Relaxed structures from a DFT study of an adlayer of C2H4 on Ir(111)

They can include metastable forms and reference structures, such as a clean host or a free molecule. Learned potentials proposed many of the starting structures, and made any amorphous part.

A slab (C10H20Ir96), relaxed in rev-vdW-DF2 with the first 64 atoms held:
126
Lattice="10.9144 0 0 -5.4572 9.4522 0 0 0 27.5" pbc="T T F"
Ir 1.364 0.788 6
Ir 4.093 0.788 6
Ir 6.822 0.788 6
Ir 9.55 0.788 6
Ir 0 3.151 6
Ir 2.729 3.151 6
Ir 5.457 3.151 6
Ir 8.186 3.151 6
Ir -1.364 5.514 6
Ir 1.364 5.514 6
Ir 4.093 5.514 6
Ir 6.822 5.514 6
Ir -2.729 7.877 6
Ir 0 7.877 6
Ir 2.729 7.877 6
Ir 5.457 7.877 6
Ir 0 0 8.228
Ir 2.729 0 8.228
Ir 5.457 0 8.228
Ir 8.186 0 8.228
Ir -1.364 2.363 8.228
Ir 1.364 2.363 8.228
Ir 4.093 2.363 8.228
Ir 6.822 2.363 8.228
Ir -2.729 4.726 8.228
Ir 0 4.726 8.228
Ir 2.729 4.726 8.228
Ir 5.457 4.726 8.228
Ir -4.093 7.089 8.228
Ir -1.364 7.089 8.228
Ir 1.364 7.089 8.228
Ir 4.093 7.089 8.228
Ir 0 1.575 10.456
Ir 2.729 1.575 10.456
Ir 5.457 1.575 10.456
Ir 8.186 1.575 10.456
Ir -1.364 3.938 10.456
Ir 1.364 3.938 10.456
Ir 4.093 3.938 10.456
Ir 6.822 3.938 10.456
Ir -2.729 6.301 10.456
Ir 0 6.301 10.456
Ir 2.729 6.301 10.456
Ir 5.457 6.301 10.456
Ir -4.093 8.665 10.456
Ir -1.364 8.665 10.456
Ir 1.364 8.665 10.456
Ir 4.093 8.665 10.456
Ir 1.364 0.788 12.684
Ir 4.093 0.788 12.684
Ir 6.822 0.788 12.684
Ir 9.55 0.788 12.684
Ir 0 3.151 12.684
Ir 2.729 3.151 12.684
Ir 5.457 3.151 12.684
Ir 8.186 3.151 12.684
Ir -1.364 5.514 12.684
Ir 1.364 5.514 12.684
Ir 4.093 5.514 12.684
Ir 6.822 5.514 12.684
Ir -2.729 7.877 12.684
Ir 0 7.877 12.684
Ir 2.729 7.877 12.684
Ir 5.457 7.877 12.684
Ir 0.011 0.006 14.903
Ir 2.747 0.003 14.91
Ir -1.349 2.338 14.923
Ir 1.363 2.344 14.934
Ir 4.086 2.364 14.911
Ir 6.837 2.35 14.897
Ir -2.713 4.738 14.895
Ir 0.011 4.73 14.901
Ir 2.728 4.726 14.902
Ir 5.45 4.717 14.892
Ir -4.069 7.089 14.896
Ir -1.345 7.097 14.93
Ir 1.365 7.087 14.945
Ir 4.086 7.08 14.906
Ir 0.006 9.432 14.917
Ir 2.727 9.44 14.909
Ir 5.474 1.613 17.023
Ir -1.367 3.909 17.026
Ir 1.363 3.941 17.042
Ir 5.513 6.309 17.041
Ir -4.087 8.637 17.041
Ir 4.121 8.648 17.037
Ir 6.824 3.947 17.052
Ir 2.78 1.592 17.155
Ir 8.15 1.577 17.174
Ir 4.109 3.97 17.172
Ir -2.701 6.268 17.195
Ir -0.006 6.269 17.169
Ir 2.769 6.291 17.161
Ir -1.377 8.691 17.169
Ir 1.39 8.675 17.162
Ir 0.016 1.566 17.339
C 7.611 1.145 19.208
C 3.348 1.207 19.182
C 3.809 4.518 19.228
C 3.151 5.864 19.221
C -2.051 5.959 19.222
C -0.555 6.098 19.229
C 1.797 9.141 19.208
C -1.801 9.2 19.198
C 0.033 0.812 19.375
H 4.224 1.819 19.445
C 0.003 2.237 19.391
H 6.766 1.789 19.495
H -2.396 4.963 19.535
H -2.66 8.599 19.526
H 10.049 0.246 19.626
H 0.953 0.285 19.629
H -0.034 5.22 19.637
H 3.798 6.664 19.608
H 2.62 8.499 19.551
H -0.923 2.755 19.655
H 0.909 2.79 19.655
H 3.18 3.732 19.663
H 4.808 4.51 19.689
H 2.17 5.892 19.715
H -0.19 7.007 19.723
H 8.478 1.411 19.831
H 2.503 1.517 19.816
H -2.587 6.723 19.802
H -0.917 8.928 19.792
H 0.888 8.894 19.776

A slab (C10H20Ir96), relaxed in rev-vdW-DF2 with the first 64 atoms held:
126
Lattice="10.9144 0 0 -5.4572 9.4522 0 0 0 27.5" pbc="T T F"
Ir 1.364 0.788 6
Ir 4.093 0.788 6
Ir 6.822 0.788 6
Ir 9.55 0.788 6
Ir 0 3.151 6
Ir 2.729 3.151 6
Ir 5.457 3.151 6
Ir 8.186 3.151 6
Ir -1.364 5.514 6
Ir 1.364 5.514 6
Ir 4.093 5.514 6
Ir 6.822 5.514 6
Ir -2.729 7.877 6
Ir 0 7.877 6
Ir 2.729 7.877 6
Ir 5.457 7.877 6
Ir 0 0 8.228
Ir 2.729 0 8.228
Ir 5.457 0 8.228
Ir 8.186 0 8.228
Ir -1.364 2.363 8.228
Ir 1.364 2.363 8.228
Ir 4.093 2.363 8.228
Ir 6.822 2.363 8.228
Ir -2.729 4.726 8.228
Ir 0 4.726 8.228
Ir 2.729 4.726 8.228
Ir 5.457 4.726 8.228
Ir -4.093 7.089 8.228
Ir -1.364 7.089 8.228
Ir 1.364 7.089 8.228
Ir 4.093 7.089 8.228
Ir 0 1.575 10.456
Ir 2.729 1.575 10.456
Ir 5.457 1.575 10.456
Ir 8.186 1.575 10.456
Ir -1.364 3.938 10.456
Ir 1.364 3.938 10.456
Ir 4.093 3.938 10.456
Ir 6.822 3.938 10.456
Ir -2.729 6.301 10.456
Ir 0 6.301 10.456
Ir 2.729 6.301 10.456
Ir 5.457 6.301 10.456
Ir -4.093 8.665 10.456
Ir -1.364 8.665 10.456
Ir 1.364 8.665 10.456
Ir 4.093 8.665 10.456
Ir 1.364 0.788 12.684
Ir 4.093 0.788 12.684
Ir 6.822 0.788 12.684
Ir 9.55 0.788 12.684
Ir 0 3.151 12.684
Ir 2.729 3.151 12.684
Ir 5.457 3.151 12.684
Ir 8.186 3.151 12.684
Ir -1.364 5.514 12.684
Ir 1.364 5.514 12.684
Ir 4.093 5.514 12.684
Ir 6.822 5.514 12.684
Ir -2.729 7.877 12.684
Ir 0 7.877 12.684
Ir 2.729 7.877 12.684
Ir 5.457 7.877 12.684
Ir 0.007 0.01 14.936
Ir 8.206 0.006 14.911
Ir -1.354 2.348 14.908
Ir 1.366 2.36 14.919
Ir 4.093 2.364 14.902
Ir 6.835 2.353 14.91
Ir 0.017 4.729 14.908
Ir 2.746 4.705 14.935
Ir 5.452 4.699 14.926
Ir 8.184 4.713 14.898
Ir -4.096 7.104 14.892
Ir -1.357 7.091 14.902
Ir 1.366 7.082 14.891
Ir 4.099 7.09 14.904
Ir -2.735 9.443 14.915
Ir 0 9.442 14.905
Ir 2.75 1.553 17.043
Ir 5.454 1.558 17.038
Ir -1.359 3.974 17.015
Ir -2.743 6.293 17.036
Ir 5.475 6.273 17.025
Ir 1.404 8.668 17.041
Ir 2.715 6.321 17.054
Ir 0.023 1.611 17.169
Ir 8.183 1.575 17.176
Ir 6.876 3.93 17.183
Ir 1.336 3.964 17.158
Ir -0.005 6.342 17.178
Ir -4.102 8.632 17.177
Ir 4.111 8.634 17.189
Ir -1.343 8.671 17.181
Ir 4.093 3.936 17.33
C 7.778 2.036 19.217
C 0.471 2.13 19.196
C 7.428 3.495 19.213
C 0.795 3.587 19.19
C -0.329 6.863 19.232
C -0.988 8.211 19.238
C -4.706 8.338 19.217
C 4.711 8.467 19.236
C 4.099 3.179 19.368
C 4.124 4.604 19.383
H 1.325 1.518 19.519
H 8.282 4.13 19.497
H -0.07 4.206 19.463
H 6.56 7.344 19.534
H 6.951 1.392 19.555
H 3.181 2.649 19.627
H 5 2.616 19.616
H 5.052 5.124 19.64
H 3.219 5.158 19.65
H -0.972 6.074 19.651
H 0.662 6.845 19.709
H 4.191 7.592 19.652
H -1.976 8.221 19.719
H -0.355 9.009 19.652
H 4.348 9.379 19.727
H 8.681 1.786 19.793
H -0.414 1.865 19.792
H 6.569 3.772 19.841
H 1.646 3.886 19.82
H -4.174 9.108 19.792

A slab (C10H20Ir96), relaxed in rev-vdW-DF2 with the first 64 atoms held:
126
Lattice="10.9144 0 0 -5.4572 9.4522 0 0 0 27.5" pbc="T T F"
Ir 1.364 0.788 6
Ir 4.093 0.788 6
Ir 6.822 0.788 6
Ir 9.55 0.788 6
Ir 0 3.151 6
Ir 2.729 3.151 6
Ir 5.457 3.151 6
Ir 8.186 3.151 6
Ir -1.364 5.514 6
Ir 1.364 5.514 6
Ir 4.093 5.514 6
Ir 6.822 5.514 6
Ir -2.729 7.877 6
Ir 0 7.877 6
Ir 2.729 7.877 6
Ir 5.457 7.877 6
Ir 0 0 8.228
Ir 2.729 0 8.228
Ir 5.457 0 8.228
Ir 8.186 0 8.228
Ir -1.364 2.363 8.228
Ir 1.364 2.363 8.228
Ir 4.093 2.363 8.228
Ir 6.822 2.363 8.228
Ir -2.729 4.726 8.228
Ir 0 4.726 8.228
Ir 2.729 4.726 8.228
Ir 5.457 4.726 8.228
Ir -4.093 7.089 8.228
Ir -1.364 7.089 8.228
Ir 1.364 7.089 8.228
Ir 4.093 7.089 8.228
Ir 0 1.575 10.456
Ir 2.729 1.575 10.456
Ir 5.457 1.575 10.456
Ir 8.186 1.575 10.456
Ir -1.364 3.938 10.456
Ir 1.364 3.938 10.456
Ir 4.093 3.938 10.456
Ir 6.822 3.938 10.456
Ir -2.729 6.301 10.456
Ir 0 6.301 10.456
Ir 2.729 6.301 10.456
Ir 5.457 6.301 10.456
Ir -4.093 8.665 10.456
Ir -1.364 8.665 10.456
Ir 1.364 8.665 10.456
Ir 4.093 8.665 10.456
Ir 1.364 0.788 12.684
Ir 4.093 0.788 12.684
Ir 6.822 0.788 12.684
Ir 9.55 0.788 12.684
Ir 0 3.151 12.684
Ir 2.729 3.151 12.684
Ir 5.457 3.151 12.684
Ir 8.186 3.151 12.684
Ir -1.364 5.514 12.684
Ir 1.364 5.514 12.684
Ir 4.093 5.514 12.684
Ir 6.822 5.514 12.684
Ir -2.729 7.877 12.684
Ir 0 7.877 12.684
Ir 2.729 7.877 12.684
Ir 5.457 7.877 12.684
Ir 0.005 0 14.897
Ir 1.371 2.363 14.905
Ir 4.109 2.378 14.906
Ir 6.835 2.363 14.913
Ir 9.553 2.351 14.904
Ir 0.019 4.712 14.895
Ir 2.749 4.722 14.942
Ir 5.467 4.726 14.931
Ir 8.182 4.731 14.918
Ir -1.364 7.09 14.906
Ir 1.383 7.09 14.903
Ir 4.1 7.066 14.928
Ir 6.824 7.069 14.917
Ir -2.714 9.444 14.899
Ir 0.004 9.444 14.912
Ir 2.726 9.445 14.905
Ir 2.76 1.569 17.048
Ir -1.334 3.969 17.025
Ir -0.006 6.284 17.027
Ir -4.107 8.683 17.045
Ir 5.437 1.576 17.053
Ir 8.184 1.56 17.142
Ir 1.391 8.681 17.132
Ir 4.13 8.682 17.05
Ir 0.015 1.573 17.18
Ir 1.358 3.91 17.167
Ir 4.119 3.943 17.181
Ir 6.889 3.919 17.163
Ir -2.716 6.335 17.169
Ir 2.676 6.33 17.163
Ir 5.447 6.3 17.175
Ir -1.375 8.673 17.167
C 0.386 2.038 19.228
C 7.734 1.977 19.177
C 1.059 3.376 19.224
C 7.56 3.454 19.159
C 4.4 4.484 19.229
C 5.185 5.761 19.227
C 2.031 6.788 19.169
C -2.424 6.893 19.221
C -1.695 8.202 19.225
C 1.852 8.265 19.172
H 8.502 3.986 19.381
H 1.094 6.253 19.401
H 6.813 1.452 19.471
H 2.77 8.795 19.467
H 1.017 1.231 19.628
H -0.588 2.034 19.733
H 2.052 3.356 19.688
H 4.913 3.629 19.692
H 0.444 4.174 19.668
H 3.403 4.588 19.665
H 6.188 5.656 19.651
H -1.849 6.071 19.674
H 4.679 6.615 19.699
H -3.42 6.96 19.674
H -0.707 8.15 19.698
H -2.273 9.031 19.657
H 8.577 1.596 19.774
H 6.774 3.837 19.825
H 2.826 6.415 19.829
H 1.006 8.65 19.762

A slab (C12H24Ir96), relaxed in rev-vdW-DF2 with the first 64 atoms held:
132
Lattice="10.9144 0 0 -5.4572 9.4522 0 0 0 27.5" pbc="T T F"
Ir 1.364 0.788 6
Ir 4.093 0.788 6
Ir 6.822 0.788 6
Ir 9.55 0.788 6
Ir 0 3.151 6
Ir 2.729 3.151 6
Ir 5.457 3.151 6
Ir 8.186 3.151 6
Ir -1.364 5.514 6
Ir 1.364 5.514 6
Ir 4.093 5.514 6
Ir 6.822 5.514 6
Ir -2.729 7.877 6
Ir 0 7.877 6
Ir 2.729 7.877 6
Ir 5.457 7.877 6
Ir 0 0 8.228
Ir 2.729 0 8.228
Ir 5.457 0 8.228
Ir 8.186 0 8.228
Ir -1.364 2.363 8.228
Ir 1.364 2.363 8.228
Ir 4.093 2.363 8.228
Ir 6.822 2.363 8.228
Ir -2.729 4.726 8.228
Ir 0 4.726 8.228
Ir 2.729 4.726 8.228
Ir 5.457 4.726 8.228
Ir -4.093 7.089 8.228
Ir -1.364 7.089 8.228
Ir 1.364 7.089 8.228
Ir 4.093 7.089 8.228
Ir 0 1.575 10.456
Ir 2.729 1.575 10.456
Ir 5.457 1.575 10.456
Ir 8.186 1.575 10.456
Ir -1.364 3.938 10.456
Ir 1.364 3.938 10.456
Ir 4.093 3.938 10.456
Ir 6.822 3.938 10.456
Ir -2.729 6.301 10.456
Ir 0 6.301 10.456
Ir 2.729 6.301 10.456
Ir 5.457 6.301 10.456
Ir -4.093 8.665 10.456
Ir -1.364 8.665 10.456
Ir 1.364 8.665 10.456
Ir 4.093 8.665 10.456
Ir 1.364 0.788 12.684
Ir 4.093 0.788 12.684
Ir 6.822 0.788 12.684
Ir 9.55 0.788 12.684
Ir 0 3.151 12.684
Ir 2.729 3.151 12.684
Ir 5.457 3.151 12.684
Ir 8.186 3.151 12.684
Ir -1.364 5.514 12.684
Ir 1.364 5.514 12.684
Ir 4.093 5.514 12.684
Ir 6.822 5.514 12.684
Ir -2.729 7.877 12.684
Ir 0 7.877 12.684
Ir 2.729 7.877 12.684
Ir 5.457 7.877 12.684
Ir 8.187 0.003 14.941
Ir 6.827 2.349 14.947
Ir 1.358 2.364 14.894
Ir 4.119 2.362 14.898
Ir 9.543 2.355 14.907
Ir 0.016 4.734 14.909
Ir 2.74 4.71 14.907
Ir 5.466 4.709 14.935
Ir 8.179 4.722 14.917
Ir -1.348 7.08 14.929
Ir 1.372 7.099 14.911
Ir 4.107 7.083 14.916
Ir 6.82 7.063 14.898
Ir -2.707 9.427 14.884
Ir 0.016 9.446 14.943
Ir 5.442 9.45 14.9
Ir 2.727 1.561 16.999
Ir -1.343 3.983 17.021
Ir 2.742 6.28 17.023
Ir -4.092 8.682 16.999
Ir 0.038 1.58 17.145
Ir 4.097 3.92 17.142
Ir 1.38 8.66 17.141
Ir 5.414 1.58 17.176
Ir 8.214 1.587 17.162
Ir 1.344 3.937 17.151
Ir 6.889 3.93 17.186
Ir -2.732 6.316 17.16
Ir 0.053 6.319 17.184
Ir 5.441 6.294 17.158
Ir -1.414 8.663 17.157
Ir 4.139 8.665 17.159
C 0.623 1.99 19.161
C 4.798 1.995 19.198
C 8.071 2.091 19.219
C 4.259 3.392 19.2
C 0.776 3.475 19.169
C 7.538 3.493 19.202
C 4.858 6.732 19.175
C 0.704 6.763 19.198
C -2.584 6.872 19.206
C 1.24 8.162 19.205
C 4.732 8.22 19.172
C -2.045 8.271 19.182
H 1.572 1.481 19.406
H -0.164 3.99 19.431
H 3.905 6.232 19.418
H 5.686 8.716 19.419
H 4.041 1.256 19.49
H 8.304 4.228 19.483
H 1.471 6.026 19.476
H -2.807 9.011 19.47
H 3.257 3.468 19.635
H 2.241 8.241 19.641
H 7.411 1.345 19.677
H 9.066 2.014 19.666
H 4.914 4.136 19.667
H -1.916 6.143 19.683
H -3.578 6.794 19.657
H 0.583 8.908 19.668
H -0.166 1.575 19.808
H 5.692 1.844 19.816
H 6.648 3.664 19.823
H 1.576 3.874 19.813
H 5.646 6.309 19.82
H -0.181 6.601 19.827
H -1.152 8.433 19.799
H 3.945 8.648 19.814

A slab (C12H24Ir96), relaxed in rev-vdW-DF2 with the first 64 atoms held:
132
Lattice="10.9144 0 0 -5.4572 9.4522 0 0 0 27.5" pbc="T T F"
Ir 1.364 0.788 6
Ir 4.093 0.788 6
Ir 6.822 0.788 6
Ir 9.55 0.788 6
Ir 0 3.151 6
Ir 2.729 3.151 6
Ir 5.457 3.151 6
Ir 8.186 3.151 6
Ir -1.364 5.514 6
Ir 1.364 5.514 6
Ir 4.093 5.514 6
Ir 6.822 5.514 6
Ir -2.729 7.877 6
Ir 0 7.877 6
Ir 2.729 7.877 6
Ir 5.457 7.877 6
Ir 0 0 8.228
Ir 2.729 0 8.228
Ir 5.457 0 8.228
Ir 8.186 0 8.228
Ir -1.364 2.363 8.228
Ir 1.364 2.363 8.228
Ir 4.093 2.363 8.228
Ir 6.822 2.363 8.228
Ir -2.729 4.726 8.228
Ir 0 4.726 8.228
Ir 2.729 4.726 8.228
Ir 5.457 4.726 8.228
Ir -4.093 7.089 8.228
Ir -1.364 7.089 8.228
Ir 1.364 7.089 8.228
Ir 4.093 7.089 8.228
Ir 0 1.575 10.456
Ir 2.729 1.575 10.456
Ir 5.457 1.575 10.456
Ir 8.186 1.575 10.456
Ir -1.364 3.938 10.456
Ir 1.364 3.938 10.456
Ir 4.093 3.938 10.456
Ir 6.822 3.938 10.456
Ir -2.729 6.301 10.456
Ir 0 6.301 10.456
Ir 2.729 6.301 10.456
Ir 5.457 6.301 10.456
Ir -4.093 8.665 10.456
Ir -1.364 8.665 10.456
Ir 1.364 8.665 10.456
Ir 4.093 8.665 10.456
Ir 1.364 0.788 12.684
Ir 4.093 0.788 12.684
Ir 6.822 0.788 12.684
Ir 9.55 0.788 12.684
Ir 0 3.151 12.684
Ir 2.729 3.151 12.684
Ir 5.457 3.151 12.684
Ir 8.186 3.151 12.684
Ir -1.364 5.514 12.684
Ir 1.364 5.514 12.684
Ir 4.093 5.514 12.684
Ir 6.822 5.514 12.684
Ir -2.729 7.877 12.684
Ir 0 7.877 12.684
Ir 2.729 7.877 12.684
Ir 5.457 7.877 12.684
Ir 5.464 0.007 14.901
Ir 8.198 -0.001 14.913
Ir 4.095 2.345 14.915
Ir 6.831 2.341 14.919
Ir -1.356 2.368 14.912
Ir 1.368 2.369 14.91
Ir -2.694 4.728 14.912
Ir 2.708 4.726 14.913
Ir 5.465 4.708 14.866
Ir -4.075 7.092 14.895
Ir -1.354 7.074 14.923
Ir 1.369 7.073 14.925
Ir 4.088 7.09 14.893
Ir -2.728 9.45 14.911
Ir 5.462 9.439 14.903
Ir 0.008 4.744 14.975
Ir 0.011 1.547 17.024
Ir 4.112 3.965 17.02
Ir 6.82 3.967 17.017
Ir 5.467 6.274 17.009
Ir -1.358 8.697 17.025
Ir 1.376 8.697 17.028
Ir -4.072 8.655 17.15
Ir 2.711 1.567 17.158
Ir 8.224 1.567 17.163
Ir -1.384 3.92 17.152
Ir 1.402 3.918 17.161
Ir -2.759 6.303 17.172
Ir 2.781 6.301 17.165
Ir 4.087 8.653 17.152
Ir 0.011 6.331 17.327
Ir 5.467 1.616 17.351
C 2.208 1.969 19.193
C 8.744 1.968 19.193
C -1.765 3.403 19.199
C 1.809 3.405 19.202
C -3.287 6.737 19.201
C 3.317 6.731 19.197
C -3.667 8.184 19.194
C 3.702 8.178 19.196
C 5.471 2.533 19.33
C 0.013 7.422 19.251
C 5.477 1.114 19.436
C 0.017 6.019 19.441
H 1.373 1.311 19.475
H 9.575 1.307 19.476
H 6.382 3.095 19.549
H 4.153 6.073 19.484
H 6.789 6.082 19.488
H -0.903 7.981 19.456
H 0.928 7.984 19.452
H -2.859 8.839 19.55
H 4.559 3.089 19.559
H 2.595 4.078 19.576
H 8.367 4.079 19.576
H 2.897 8.832 19.558
H 4.566 0.602 19.746
H 6.393 0.609 19.743
H -0.833 3.576 19.749
H 3.075 1.729 19.822
H 7.877 1.735 19.825
H 0.88 3.581 19.758
H -0.893 5.536 19.782
H 0.929 5.541 19.783
H -2.422 6.503 19.838
H 2.452 6.498 19.831
H -4.581 8.423 19.756
H 4.618 8.409 19.758

A slab (C12H24Ir96), relaxed in rev-vdW-DF2 with the first 64 atoms held:
132
Lattice="10.9144 0 0 -5.4572 9.4522 0 0 0 27.5" pbc="T T F"
Ir 1.364 0.788 6
Ir 4.093 0.788 6
Ir 6.822 0.788 6
Ir 9.55 0.788 6
Ir 0 3.151 6
Ir 2.729 3.151 6
Ir 5.457 3.151 6
Ir 8.186 3.151 6
Ir -1.364 5.514 6
Ir 1.364 5.514 6
Ir 4.093 5.514 6
Ir 6.822 5.514 6
Ir -2.729 7.877 6
Ir 0 7.877 6
Ir 2.729 7.877 6
Ir 5.457 7.877 6
Ir 0 0 8.228
Ir 2.729 0 8.228
Ir 5.457 0 8.228
Ir 8.186 0 8.228
Ir -1.364 2.363 8.228
Ir 1.364 2.363 8.228
Ir 4.093 2.363 8.228
Ir 6.822 2.363 8.228
Ir -2.729 4.726 8.228
Ir 0 4.726 8.228
Ir 2.729 4.726 8.228
Ir 5.457 4.726 8.228
Ir -4.093 7.089 8.228
Ir -1.364 7.089 8.228
Ir 1.364 7.089 8.228
Ir 4.093 7.089 8.228
Ir 0 1.575 10.456
Ir 2.729 1.575 10.456
Ir 5.457 1.575 10.456
Ir 8.186 1.575 10.456
Ir -1.364 3.938 10.456
Ir 1.364 3.938 10.456
Ir 4.093 3.938 10.456
Ir 6.822 3.938 10.456
Ir -2.729 6.301 10.456
Ir 0 6.301 10.456
Ir 2.729 6.301 10.456
Ir 5.457 6.301 10.456
Ir -4.093 8.665 10.456
Ir -1.364 8.665 10.456
Ir 1.364 8.665 10.456
Ir 4.093 8.665 10.456
Ir 1.364 0.788 12.684
Ir 4.093 0.788 12.684
Ir 6.822 0.788 12.684
Ir 9.55 0.788 12.684
Ir 0 3.151 12.684
Ir 2.729 3.151 12.684
Ir 5.457 3.151 12.684
Ir 8.186 3.151 12.684
Ir -1.364 5.514 12.684
Ir 1.364 5.514 12.684
Ir 4.093 5.514 12.684
Ir 6.822 5.514 12.684
Ir -2.729 7.877 12.684
Ir 0 7.877 12.684
Ir 2.729 7.877 12.684
Ir 5.457 7.877 12.684
Ir 10.895 0.005 14.908
Ir 6.826 2.34 14.925
Ir 9.552 2.349 14.918
Ir 1.361 2.361 14.896
Ir 4.113 2.356 14.895
Ir -2.717 4.725 14.89
Ir 0.016 4.728 14.92
Ir 2.734 4.713 14.898
Ir 5.457 4.717 14.907
Ir -1.346 7.083 14.925
Ir 1.369 7.101 14.913
Ir 4.1 7.096 14.907
Ir 6.825 7.076 14.895
Ir -2.706 9.43 14.886
Ir 0.021 9.443 14.943
Ir 8.188 0.022 14.98
Ir 2.736 1.559 17.006
Ir -1.353 3.978 17.033
Ir 6.826 3.972 17.029
Ir 2.745 6.276 17.017
Ir -4.091 8.688 17.003
Ir 1.366 3.928 17.146
Ir 4.114 3.926 17.143
Ir 5.444 6.287 17.147
Ir 0.047 1.584 17.158
Ir 5.426 1.579 17.17
Ir -2.735 6.305 17.169
Ir 0.046 6.297 17.177
Ir 1.37 8.641 17.15
Ir -1.414 8.657 17.158
Ir 4.146 8.651 17.163
Ir 8.197 1.609 17.308
C 0.597 2.01 19.186
C 4.894 2.025 19.201
C 8.201 2.811 19.211
C 0.981 3.456 19.19
C 4.522 3.473 19.189
C 0.684 6.691 19.193
C 4.888 6.684 19.166
C -2.589 6.854 19.214
C 1.229 8.082 19.204
C -2.03 8.248 19.187
C 4.724 8.164 19.18
C 8.207 1.403 19.425
H -1.801 3.386 19.41
H 7.288 3.382 19.418
H 3.949 6.161 19.412
H 5.654 8.69 19.45
H 1.438 1.357 19.471
H 4.055 1.377 19.493
H 5.333 4.128 19.535
H 1.448 5.951 19.466
H -2.781 8.997 19.482
H 0.177 4.111 19.553
H 2.232 8.142 19.638
H 3.609 3.72 19.749
H -1.943 6.109 19.698
H -3.586 6.803 19.66
H 0.576 8.822 19.681
H 7.303 0.922 19.787
H 9.12 0.937 19.781
H -0.26 1.771 19.83
H 5.758 1.789 19.837
H 1.898 3.682 19.753
H 5.687 6.275 19.805
H -0.201 6.535 19.823
H -1.134 8.398 19.802
H 3.915 8.52 19.834

A slab (C12H24Ir96), relaxed in rev-vdW-DF2 with the first 64 atoms held:
132
Lattice="10.9144 0 0 -5.4572 9.4522 0 0 0 27.5" pbc="T T F"
Ir 1.364 0.788 6
Ir 4.093 0.788 6
Ir 6.822 0.788 6
Ir 9.55 0.788 6
Ir 0 3.151 6
Ir 2.729 3.151 6
Ir 5.457 3.151 6
Ir 8.186 3.151 6
Ir -1.364 5.514 6
Ir 1.364 5.514 6
Ir 4.093 5.514 6
Ir 6.822 5.514 6
Ir -2.729 7.877 6
Ir 0 7.877 6
Ir 2.729 7.877 6
Ir 5.457 7.877 6
Ir 0 0 8.228
Ir 2.729 0 8.228
Ir 5.457 0 8.228
Ir 8.186 0 8.228
Ir -1.364 2.363 8.228
Ir 1.364 2.363 8.228
Ir 4.093 2.363 8.228
Ir 6.822 2.363 8.228
Ir -2.729 4.726 8.228
Ir 0 4.726 8.228
Ir 2.729 4.726 8.228
Ir 5.457 4.726 8.228
Ir -4.093 7.089 8.228
Ir -1.364 7.089 8.228
Ir 1.364 7.089 8.228
Ir 4.093 7.089 8.228
Ir 0 1.575 10.456
Ir 2.729 1.575 10.456
Ir 5.457 1.575 10.456
Ir 8.186 1.575 10.456
Ir -1.364 3.938 10.456
Ir 1.364 3.938 10.456
Ir 4.093 3.938 10.456
Ir 6.822 3.938 10.456
Ir -2.729 6.301 10.456
Ir 0 6.301 10.456
Ir 2.729 6.301 10.456
Ir 5.457 6.301 10.456
Ir -4.093 8.665 10.456
Ir -1.364 8.665 10.456
Ir 1.364 8.665 10.456
Ir 4.093 8.665 10.456
Ir 1.364 0.788 12.684
Ir 4.093 0.788 12.684
Ir 6.822 0.788 12.684
Ir 9.55 0.788 12.684
Ir 0 3.151 12.684
Ir 2.729 3.151 12.684
Ir 5.457 3.151 12.684
Ir 8.186 3.151 12.684
Ir -1.364 5.514 12.684
Ir 1.364 5.514 12.684
Ir 4.093 5.514 12.684
Ir 6.822 5.514 12.684
Ir -2.729 7.877 12.684
Ir 0 7.877 12.684
Ir 2.729 7.877 12.684
Ir 5.457 7.877 12.684
Ir 5.479 0.004 14.902
Ir 8.203 0.001 14.914
Ir 1.351 2.347 14.896
Ir 4.102 2.347 14.898
Ir 6.838 2.36 14.935
Ir 9.549 2.358 14.943
Ir -0.019 4.724 14.905
Ir 2.725 4.74 14.874
Ir 5.486 4.727 14.903
Ir 8.186 4.72 14.938
Ir -4.085 7.078 14.947
Ir -1.364 7.072 14.913
Ir 1.374 7.095 14.928
Ir 4.107 7.082 14.909
Ir -5.445 9.446 14.91
Ir -2.727 9.441 14.906
Ir 1.396 3.926 16.996
Ir 4.087 3.939 16.998
Ir -1.307 8.643 17.016
Ir 4.148 8.64 17.047
Ir 8.181 1.542 17.143
Ir 2.733 1.597 17.131
Ir 5.423 1.556 17.147
Ir 6.82 3.94 17.139
Ir 2.738 6.269 17.144
Ir 1.399 8.683 17.146
Ir 0.023 1.589 17.174
Ir -1.349 3.929 17.169
Ir -2.679 6.335 17.184
Ir 0.042 6.292 17.176
Ir 5.447 6.268 17.192
Ir -4.063 8.668 17.167
C 4.672 1.289 19.147
C 3.325 1.917 19.147
C 7.943 1.01 19.194
C -0.033 2.325 19.191
C -1.091 3.382 19.214
C 6.445 4.322 19.198
C 5.515 5.495 19.203
C 2.149 5.951 19.178
C 0.691 6.282 19.212
C -2.723 7.096 19.204
C -3.655 8.271 19.218
C 1.851 9.122 19.187
H 4.593 0.212 19.38
H 3.368 2.992 19.394
H 0.952 2.733 19.452
H 2.337 4.901 19.456
H 4.497 5.209 19.49
H -1.7 7.375 19.492
H 2.539 8.351 19.547
H 8.943 0.987 19.637
H 8.863 3.04 19.596
H 5.995 3.419 19.623
H 0.477 7.267 19.632
H 7.335 1.793 19.662
H 7.416 4.505 19.672
H 0.089 5.539 19.74
H -4.632 8.087 19.682
H 0.909 9.077 19.743
H -3.212 9.168 19.66
H -0.218 1.43 19.809
H 2.569 1.442 19.79
H 5.414 1.741 19.824
H -0.805 4.287 19.758
H -3.035 6.243 19.82
H 5.832 6.337 19.831
H 2.803 6.594 19.786
